Relaxed structures: amorphous C80B10N10 at 3.281 g/cm³

A learned potential made each cell by melting and quenching, and DFT then relaxed it at 0 K.

A cell of the glass, at a fixed density (10 B, 80 C and 10 N atoms), relaxed in r2SCAN+rVV10:
100
Lattice="8.4898 0 0 0 8.4898 0 0 0 8.4898" pbc="T T T"
C 1.962 4.732 0.114
C 4.563 1.1 0.193
C 3.816 2.381 0.209
C 7.695 4.779 0.209
C 6.431 7.384 0.215
C 6.18 1.36 0.288
C 2.911 5.907 0.511
C 2.134 7.235 0.514
C 7.027 3.522 0.561
C 2.281 2.28 0.68
C 5.616 4.112 0.747
C 5.044 7.188 0.808
C 0.649 7.227 0.911
C 0.393 0.262 1.085
C 4.164 0.094 1.27
C 4.566 3.203 1.274
N 7.328 5.667 1.283
C 1.713 1.075 1.419
C 2.195 3.69 1.355
C 2.641 8.291 1.489
B 6.061 5.136 1.838
C 6.544 1.746 1.868
C 7.422 3.019 1.874
C 3.473 5.629 1.898
C 3.539 4.07 1.987
C 4.902 6.226 1.992
B 8.462 6.257 1.957
C 5.212 2.223 2.302
C 4.528 0.893 2.481
C 8.478 0.577 2.624
C 0.288 2.892 2.644
C 1.358 3.908 2.565
N 1.002 1.606 2.666
N 6.67 4.107 2.844
C 1.081 5.34 2.82
C 2.102 7.697 2.899
C 2.384 6.152 2.962
C 7.124 1.035 3.167
C 7.953 6.8 3.327
C 5.122 6.917 3.272
C 5.03 8.408 3.415
B 5.767 3.052 3.522
C 3.539 3.756 3.458
C 0.457 7.904 3.452
C 3.856 0.765 3.811
N 2.326 3.511 3.795
C 2.632 0.107 3.923
C 6.574 7.078 3.922
C 8.224 3.084 4.044
C 7.584 4.458 4.009
C 0.104 5.571 3.971
C 6.311 0.096 4.066
C 7.012 2.267 4.195
N 4.657 3.699 4.295
N 3.011 5.99 4.286
C 4.264 6.325 4.307
C 0.642 8.19 4.857
C 1.86 0.326 5.018
B 4.344 1.598 5.035
C 0.637 2.62 5.097
C 1.999 3.166 5.153
C 6.71 4.829 5.211
C 6.416 6.355 5.256
B 0.628 5.979 5.435
B 5.921 0.856 5.468
C 5.176 4.482 5.451
C 4.954 6.028 5.513
C 2.228 5.837 5.552
C 6.971 1.997 5.705
C 3.174 2.276 5.839
C 0.037 7.504 5.928
C 2.504 1.021 6.1
C 8.436 2.005 6.08
C 1.761 4.357 6.136
C 7.082 7.199 6.287
C 7.34 4.385 6.487
C 0.342 4.837 6.558
C 2.825 6.667 6.57
C 4.246 6.775 6.577
C 6.248 8.353 6.713
C 6.572 3.025 6.78
N 5.06 3.814 6.777
C 4.891 8.04 6.854
C 2.825 0.324 7.184
B 3.702 3.071 7.18
C 0.642 7.743 7.241
N 0.436 1.808 7.346
C 2.349 3.883 7.394
N 4.166 0.43 7.505
C 2.099 7.61 7.494
C 6.786 5.205 7.602
C 7.146 6.589 7.654
B 1.534 2.552 7.835
C 5.356 4.825 7.93
C 6.841 0.223 8.141
B 8.426 0.528 8.065
N 6.761 2.528 8.073
C 0.53 5.198 8.067
C 0.13 6.688 8.107
B 4.323 6.09 8.175

A cell of the glass, at a fixed density (10 B, 80 C and 10 N atoms), relaxed in r2SCAN+rVV10:
100
Lattice="8.4898 0 0 0 8.4898 0 0 0 8.4898" pbc="T T T"
C 4.849 0 0.046
C 3.093 6.185 0.103
N 6.305 6.725 0.163
B 4.441 2.598 0.263
N 2.385 0.614 0.432
C 6.341 4.191 0.397
C 8.371 5.706 0.582
B 7.4 7.867 0.604
C 0.852 2.581 0.769
C 0.364 7.199 0.836
C 2.212 4.521 1.319
C 7.008 1.522 1.43
C 5.121 8.323 1.567
C 8.463 1.751 1.674
C 4.589 2.211 1.737
C 1.703 3.369 1.667
C 3.36 6.547 1.664
C 6.625 0.097 1.766
C 2.76 0.509 1.867
C 6.295 3.915 1.905
C 6.043 2.444 2.12
B 0.063 5.156 2.059
C 4.71 7.004 2.087
C 4.186 0.837 2.194
C 3.106 5.197 2.221
C 0.94 7.27 2.262
C 2.39 7.636 2.381
C 7.544 4.224 2.568
C 0.582 1.135 2.691
C 4.375 4.459 2.69
C 2.385 2.822 2.801
C 3.93 3.062 2.761
C 2.019 1.412 2.888
C 0.912 5.915 3.15
C 7.118 8.139 3.125
C 5.336 6.448 3.195
C 0.121 8.333 3.187
C 2.288 5.265 3.502
C 6.027 2.167 3.582
C 6.617 6.82 3.556
C 4.089 0.989 3.797
C 7.945 3.626 3.759
C 4.571 2.429 3.928
C 4.632 5.357 3.931
B 1.993 3.704 4.015
C 2.294 7.962 4.012
N 2.638 0.846 4.09
B 6.371 0.651 4.293
C 6.864 2.976 4.333
C 0.787 7.883 4.417
N 4.963 0.144 4.539
N 0.587 3.709 4.474
C 3.254 5.842 4.479
C 0.296 6.412 4.524
C 7.23 6.226 4.751
C 3.095 7.264 4.999
C 4.394 3.216 5.158
C 5.095 4.737 5.239
C 2.922 3.054 5.407
N 7.273 0.854 5.486
C 4.287 7.994 5.602
C 6.625 3.215 5.698
C 6.566 4.732 5.657
C 3.032 5.412 5.878
C 2.627 1.678 6.018
B 7.683 2.126 6.041
B 0.786 3.945 5.972
N 0.796 6.373 5.971
B 0.648 7.872 5.987
C 5.315 2.621 6.075
C 6.752 6.853 6.117
C 2.383 4.125 6.243
B 2.292 6.715 6.276
C 4.44 5.48 6.393
C 5.139 6.908 6.457
B 7.226 8.35 6.493
C 3.731 0.77 6.567
C 0.194 5.246 6.683
C 4.962 1.573 6.789
C 0.396 2.659 6.808
C 7.179 5.539 6.816
C 1.387 1.58 6.994
C 0.628 0.248 7.316
C 2.89 4.034 7.641
C 4.202 4.813 7.746
C 2.6 7.274 7.74
C 3.433 0.052 7.918
C 7.626 0.416 7.868
C 5.389 7.275 7.9
C 5.42 1.364 8.099
C 0.639 4.907 8.095
N 3.089 2.73 8.172
N 7.178 3.166 8.228
C 0.115 3.351 8.159
C 6.85 1.686 8.443
C 1.965 1.896 8.383
N 5.027 3.96 8.41
C 6.969 5.523 8.381
C 1.363 7.937 8.363
C 2.094 4.994 8.487

A cell of the glass, at a fixed density (10 B, 80 C and 10 N atoms), relaxed in r2SCAN+rVV10:
100
Lattice="8.4898 0 0 0 8.4898 0 0 0 8.4898" pbc="T T T"
B 4.203 3.299 0.424
C 5.74 5.605 0.43
N 2.764 3.555 0.517
C 4.833 6.838 0.531
B 0.365 1.16 0.619
B 0.916 6.939 0.553
C 5.318 1.179 0.761
C 6.623 3.376 0.868
C 2.528 0.085 1.019
C 7.48 0.721 1.046
C 5.285 4.229 1.016
C 7.151 5.849 0.979
C 5.497 8.124 1.023
C 4.217 1.923 1.132
C 2.129 2.542 1.078
C 2.974 1.44 1.189
C 0.382 3.984 1.154
N 1.112 8.428 1.202
C 6.547 1.861 1.414
C 0.784 2.5 1.441
C 7.502 4.395 1.522
C 3.87 6.49 1.54
C 1.377 6.05 1.897
C 1.206 4.731 2.094
C 3.122 7.622 2.076
C 7.331 6.757 2.218
C 7.583 8.252 2.339
C 4.694 4.308 2.41
C 3.931 5.518 2.462
C 5.291 8.303 2.489
B 0.603 0.139 2.715
C 0.671 1.787 2.792
C 6.579 1.818 2.908
B 4.09 2.757 2.88
N 4.073 8.331 2.943
C 7.221 4.554 3.019
C 2.119 6.83 2.963
C 6.448 0.295 3.215
C 7.313 5.983 3.342
C 1.269 3.989 3.434
C 5.798 4.083 3.441
C 7.904 2.26 3.494
C 5.526 2.608 3.547
C 3.04 5.825 3.634
N 3.055 2.094 3.737
C 1.657 2.374 3.747
C 8.24 3.786 3.799
C 1.327 7.681 3.909
B 3.567 0.699 4.225
C 2.244 4.718 4.222
C 5.307 6.217 4.647
N 8.094 1.522 4.704
C 5.51 4.755 4.706
C 6.264 0.005 4.76
C 7.542 6.416 4.759
C 5.493 2.169 4.903
C 3.87 6.292 4.86
C 2.33 8.322 4.904
C 0.346 7.021 5.005
C 0.885 1.892 5.13
C 7.562 0.477 5.242
C 4.986 0.833 5.153
C 8.261 4.155 5.231
C 2.85 4.157 5.276
C 6.275 7.044 5.275
C 4.197 4.775 5.496
N 6.778 4.064 5.71
C 0.009 5.609 5.693
C 3.073 7.266 5.726
C 1.351 0.582 5.818
C 6.208 2.756 5.834
C 0.628 3.137 6.001
C 0.05 8.169 5.991
C 2.095 3.42 6.274
B 4.616 0.772 6.705
C 2.62 2.218 6.785
C 6.068 6.87 6.828
N 3.886 2.101 6.899
B 2.562 6.413 6.947
C 3.654 8.061 6.945
C 4.467 4.696 6.953
C 1.762 1.075 7.147
C 6.943 4.556 7.124
C 6.05 2.467 7.257
C 8.256 5.306 7.32
C 0.097 2.914 7.444
C 4.659 3.163 7.402
C 5.798 5.414 7.402
N 3.24 5.295 7.512
B 4.758 7.325 7.56
C 7.31 7.478 7.558
N 0.507 1.56 7.714
C 5.794 1.067 7.783
N 1.74 7.159 7.828
C 7.073 3.265 7.876
B 2.201 4.345 7.941
C 2.49 8.367 7.874
C 0.655 4.251 8.091
C 8.036 6.432 8.339
C 6.766 0.059 8.417

A cell of the glass, at a fixed density (10 B, 80 C and 10 N atoms), relaxed in r2SCAN+rVV10:
100
Lattice="8.4898 0 0 0 8.4898 0 0 0 8.4898" pbc="T T T"
C 3.978 3.025 0.09
C 1.206 4.475 0.08
N 6.484 2.618 0.225
C 6.556 7.033 0.238
C 0.023 1.551 0.28
C 4.767 5.233 0.338
B 5.076 1.918 0.415
C 0.099 5.165 0.409
N 6.323 8.419 0.457
C 1.745 3.304 0.701
B 0.963 7.683 0.74
N 8.469 0.37 0.94
B 6.844 3.733 0.962
C 2.395 0.104 1.075
C 3.182 3.681 1.233
C 3.863 8.078 1.155
C 0.562 2.564 1.32
C 5.965 4.959 1.345
C 3.579 5.145 1.297
C 6.742 6.262 1.572
C 4.75 0.844 1.674
C 8.263 5.73 1.745
C 6.057 0.219 1.813
C 7.944 3.357 2.004
N 0.667 6.799 1.992
N 2.132 0.958 2.191
C 4.311 7.165 2.338
C 8.365 0.558 2.37
C 0.895 1.611 2.439
C 3.585 5.906 2.414
C 5.942 7.335 2.535
C 3.416 3.201 2.576
C 6.97 1.099 2.689
C 5.477 4.585 2.682
C 7.13 2.542 2.836
N 8.385 4.498 2.76
C 3.062 1.732 2.919
N 4.833 3.366 2.899
C 4.246 0.927 3.105
B 0.297 7.66 3.062
C 3.841 8.01 3.433
C 2.585 4.101 3.536
C 1.125 3.92 3.706
C 0.998 2.292 3.793
C 5.609 5.306 3.837
C 3.152 5.436 3.806
C 6.477 0.772 4.076
C 6.169 7.778 4.076
C 2.38 1.828 4.18
C 5.257 2.871 4.241
C 6.849 3.016 4.221
B 7.666 4.456 4.243
C 5.102 1.388 4.292
C 2.831 7.785 4.333
C 0.149 7.36 4.628
B 2.775 3.189 4.702
N 4.453 5.193 4.651
C 6.74 5.56 4.728
C 2.286 0.517 4.927
C 0.568 4.606 4.934
C 2.423 6.399 4.861
B 4.723 7.716 4.89
C 0.29 1.662 4.985
C 7.306 1.729 5.018
C 7.142 7.062 4.964
C 0.942 6.141 5.239
C 0.803 0.208 5.308
B 4.576 3.684 5.394
C 4.552 6.349 5.637
C 4.676 0.641 5.66
N 3.087 3.53 5.993
C 3.09 0.956 6.151
C 6.372 5.005 6.176
C 3.231 6.219 6.225
C 0.847 2.409 6.305
C 0.513 3.911 6.286
C 6.664 7.42 6.422
C 7.056 1.61 6.519
C 2.435 2.326 6.621
C 5.667 6.289 6.649
C 5.982 0.435 6.651
C 5.387 3.888 6.653
C 0.858 0.121 6.85
C 0.84 6.077 6.842
C 7.595 4.332 6.879
C 3.034 4.754 6.856
C 2.392 0.139 7.212
C 0.07 1.432 7.247
C 1.568 4.802 7.213
B 6.617 3.023 7.251
C 3.127 7.329 7.312
C 8.066 5.589 7.567
C 7.529 6.969 7.61
C 0.521 7.386 7.649
C 4.359 4.24 7.751
C 5.623 0.629 8.055
C 5.23 6.475 8.127
B 2.603 2.328 8.168
C 4.096 7.413 8.275
N 2.483 0.886 8.398

A cell of the glass, at a fixed density (10 B, 80 C and 10 N atoms), relaxed in r2SCAN+rVV10:
100
Lattice="8.4898 0 0 0 8.4898 0 0 0 8.4898" pbc="T T T"
C 4.709 1.691 0.049
C 1.682 5.991 0.042
B 5.809 6.245 0.137
C 6.173 1.57 0.198
C 0.885 7.234 0.188
N 7.364 5.956 0.28
C 6.531 0.127 0.443
B 4.315 7.605 0.592
C 8.303 1.696 1.146
C 2.204 5.465 1.133
C 6.949 3.68 1.168
C 3.43 4.666 1.287
B 2.403 0.05 1.416
C 4.126 1.626 1.437
C 6.911 2.199 1.363
N 3.86 0.169 1.63
N 2.872 2.356 1.612
N 4.956 6.599 1.617
C 0.421 7.692 1.657
C 7.5 5.878 1.769
C 6.533 4.643 1.993
C 6.518 8.405 1.995
C 2.032 1.373 2.178
C 0.61 1.562 2.215
C 4.304 5.529 2.267
C 3.163 3.562 2.356
C 1.611 6.02 2.387
C 1.643 7.538 2.352
C 7.652 7.46 2.355
C 6.382 1.36 2.604
C 0.241 5.378 2.59
C 4.902 1.967 2.731
N 0.674 4.02 2.739
C 5.475 7.58 2.719
C 5.388 4.689 2.877
C 4.244 8.268 3.071
C 4.501 3.426 3.197
C 2.043 4.003 3.366
C 2.414 1.013 3.614
C 0.197 1.83 3.573
C 4.11 1.118 3.701
C 8.423 3.288 3.671
C 2.178 5.464 3.689
C 2.02 8.034 3.681
C 3.56 5.945 3.764
C 7.59 7.159 3.906
N 8.237 5.844 3.98
C 3.397 7.428 3.962
B 7.18 1.422 4.063
C 5.767 5.516 4.127
C 6.048 7.015 4.065
B 7.131 3.657 4.197
C 1.493 1.746 4.517
N 6.457 2.59 4.649
C 1.881 3.202 4.721
C 7.038 5.05 4.674
C 1.191 6.064 4.74
C 4.272 3.726 4.838
C 4.495 5.254 4.891
C 1.298 7.59 4.898
C 4.431 1.425 5.091
C 0.449 3.401 5.154
C 8.278 7.767 5.183
C 5.278 2.688 5.376
N 7.632 0.571 5.451
B 2.811 7.881 5.594
C 3 3.464 5.729
B 5.415 7.238 5.715
B 0.301 1.876 5.777
C 3.577 0.907 6.035
C 7.295 5.132 6.122
C 0.138 4.399 6.2
C 0.916 5.677 6.156
C 4.528 6.051 6.252
C 8.159 6.564 6.429
C 6.866 0.559 6.719
C 3.283 2.298 6.713
C 3.201 6.779 6.693
C 5.696 2.996 6.798
N 5.675 8.183 6.813
C 2.658 4.355 7.147
C 6.302 4.417 7.116
C 2.113 5.739 7.097
C 8.177 2.276 7.249
C 6.694 1.965 7.283
B 4.281 0.426 7.464
C 2.114 2.176 7.537
C 0.197 3.686 7.521
C 5.091 5.263 7.542
C 4.42 2.862 7.657
N 1.647 3.462 7.756
C 1.522 1.045 7.949
C 8.143 7.099 7.871
C 3.327 7.697 7.895
C 7.677 0.045 7.952
C 3.951 4.285 8.1
C 0.135 1.259 8.268
B 7.482 4.36 8.348
C 5.648 7.714 8.269
C 2.023 8.256 8.382
